Relaxed point defects in Cd2OTe (I-42d)

Each is one defect in a periodic cell, named by the atoms that it adds and removes. Nearby atoms may have rearranged, and its site needn't be the most stable one. Unless it was free, the lattice is the bulk crystal's, which may come from another functional.

F in place of one Te atom (Cd24FO12Te11, charge +1), loosely relaxed in r2SCAN:
48
Lattice="2.8981 -8.6944 -5.6637 2.8981 8.6944 -5.6637 8.6944 -2.8981 5.6637" pbc="T T T"
Te 8.583 -0.018 -8.474
O 5.864 -2.818 -8.35
Cd 4.213 2.437 -7.176
Cd 4.343 -3.829 -7.113
Cd 7.289 -1.91 -6.879
O 8.64 2.851 -5.751
Te 5.786 -5.814 -5.696
Te 11.529 -0.084 -5.685
O 8.778 -2.944 -5.604
F 6.608 -0.348 -5.434
Cd 7.775 1.262 -4.447
Cd 3.771 -7.224 -4.28
Cd 7.786 -4.418 -4.291
Cd 13.682 -4.297 -4.172
Cd 3.656 -1.541 -4.202
Cd 9.715 -1.576 -4.092
Cd 3.834 4.421 -4.145
Te 5.834 -2.77 -3.011
Te 5.829 2.719 -3.013
O 2.914 -5.729 -2.858
O 2.894 0.031 -2.931
O 8.702 -0.015 -2.855
O 8.626 5.744 -2.875
O 8.689 -5.808 -2.828
Te 11.862 -2.873 -2.539
Cd 7.233 -6.759 -1.456
Cd 4.422 -4.765 -1.513
Cd 1.42 -0.879 -1.484
Cd 7.195 4.781 -1.469
Cd 10.087 -4.841 -1.418
Cd 7.218 -0.856 -1.427
Cd 4.33 0.901 -1.442
Cd 10.005 1.037 -1.387
O 11.579 -5.788 -0.057
Te 2.852 -2.882 -0.059
Te 8.598 -2.888 -0.006
O 5.753 -0.004 0.012
O 11.543 0.139 0.046
Te 8.677 2.992 0.148
Cd 10.627 -7.289 1.282
Cd 6.621 -4.42 1.38
Cd 4.815 -1.461 1.412
Cd 10.625 -1.396 1.356
Cd 6.704 1.401 1.439
Te 8.696 -5.828 2.766
Te 8.673 -0.042 2.861
Cd 7.182 -2.078 4.218
O 8.688 -2.899 5.631

F in place of one Te atom (Cd24FO12Te11, charge -1), loosely relaxed in r2SCAN:
48
Lattice="2.8981 -8.6944 -5.6637 2.8981 8.6944 -5.6637 8.6944 -2.8981 5.6637" pbc="T T T"
O 5.951 -2.941 -8.503
Te 8.523 0.057 -8.406
Cd 4.421 -3.596 -7.019
Cd 7.294 -2.015 -6.982
Cd 4.686 1.874 -6.86
F 5.335 -1.583 -6.038
Te 5.84 -5.754 -5.689
Te 11.475 -0.074 -5.703
O 8.743 -2.866 -5.555
O 3.04 2.862 -5.574
Cd 6.952 1.706 -5.341
Cd 3.773 -7.159 -4.341
Cd 3.802 -1.509 -4.31
Cd 13.742 -4.351 -4.208
Cd 7.755 -4.33 -4.2
Cd 9.678 -7.204 -4.143
Cd 3.994 4.243 -4.134
Cd 9.628 -1.447 -4.04
O 2.902 -5.705 -2.965
Te 5.927 -2.629 -2.851
O 3.016 0.002 -2.889
O 8.691 -5.754 -2.783
Te 6.015 2.758 -2.787
Te 11.545 2.907 -2.802
O 8.65 5.794 -2.786
Te 11.817 -2.875 -2.679
O 8.824 -0.137 -2.568
Cd 4.34 -4.639 -1.682
Cd 1.498 -0.901 -1.493
Cd 7.24 -6.671 -1.384
Cd 10.122 -4.76 -1.401
Cd 4.411 0.886 -1.385
Cd 10.28 0.85 -1.331
Cd 7.295 4.866 -1.276
Cd 7.34 -0.796 -1.173
O 5.754 -5.608 -0.198
O 11.49 -5.805 0.004
Te 2.922 -2.838 0.013
O 0.052 -0.002 -0.048
Te 8.79 2.907 0.11
Te 8.654 -2.93 0.184
O 5.779 0.04 0.166
Cd 10.513 -7.267 1.34
Cd 10.691 -1.417 1.441
Cd 6.541 -4.44 1.47
Cd 4.794 -1.394 1.553
Te 8.774 0.044 2.963
Cd 7.263 -2.007 4.23

F in place of one Te atom (Cd24FO12Te11, atomic moments summing to 0.6 μB), loosely relaxed in r2SCAN:
48
Lattice="2.8981 -8.6944 -5.6637 2.8981 8.6944 -5.6637 8.6944 -2.8981 5.6637" pbc="T T T"
O 5.93 -2.924 -8.494
Te 8.459 0.063 -8.28
Cd 4.401 -3.582 -7.021
Cd 4.564 2.044 -6.968
Cd 7.273 -2.066 -6.933
F 5.319 -1.491 -6.048
Te 5.857 -5.763 -5.705
Te 11.482 -0.093 -5.684
O 8.78 -2.925 -5.583
O 3.029 2.885 -5.592
Cd 7.044 1.753 -5.294
Cd 3.816 -7.162 -4.326
Cd 3.787 -1.517 -4.305
Cd 7.789 -4.383 -4.218
Cd 13.734 -4.343 -4.223
Cd 9.691 -7.241 -4.133
Cd 3.956 4.268 -4.124
Cd 9.652 -1.498 -4.027
O 2.934 -5.701 -2.894
Te 5.987 -2.603 -2.934
O 2.984 -0.021 -2.891
Te 5.987 2.662 -2.856
O 8.718 -5.771 -2.775
Te 11.549 2.868 -2.811
O 8.647 5.794 -2.798
Te 11.856 -2.889 -2.642
O 8.804 -0.142 -2.606
Cd 4.401 -4.537 -1.694
Cd 1.459 -0.924 -1.5
Cd 7.287 -6.682 -1.367
Cd 10.124 -4.77 -1.376
Cd 4.372 0.815 -1.368
Cd 10.212 0.871 -1.342
Cd 7.306 4.819 -1.333
Cd 7.321 -0.796 -1.196
O 5.771 -5.59 -0.215
O 11.492 -5.827 0.018
Te 2.907 -2.826 0.045
O 0.056 0.014 -0.037
Te 8.748 2.908 0.105
Te 8.675 -2.904 0.152
O 5.763 0.025 0.174
Cd 10.522 -7.292 1.348
Cd 6.602 -4.4 1.452
Cd 10.701 -1.403 1.456
Cd 4.762 -1.363 1.6
Te 8.785 0.034 2.961
Cd 7.266 -2.002 4.228
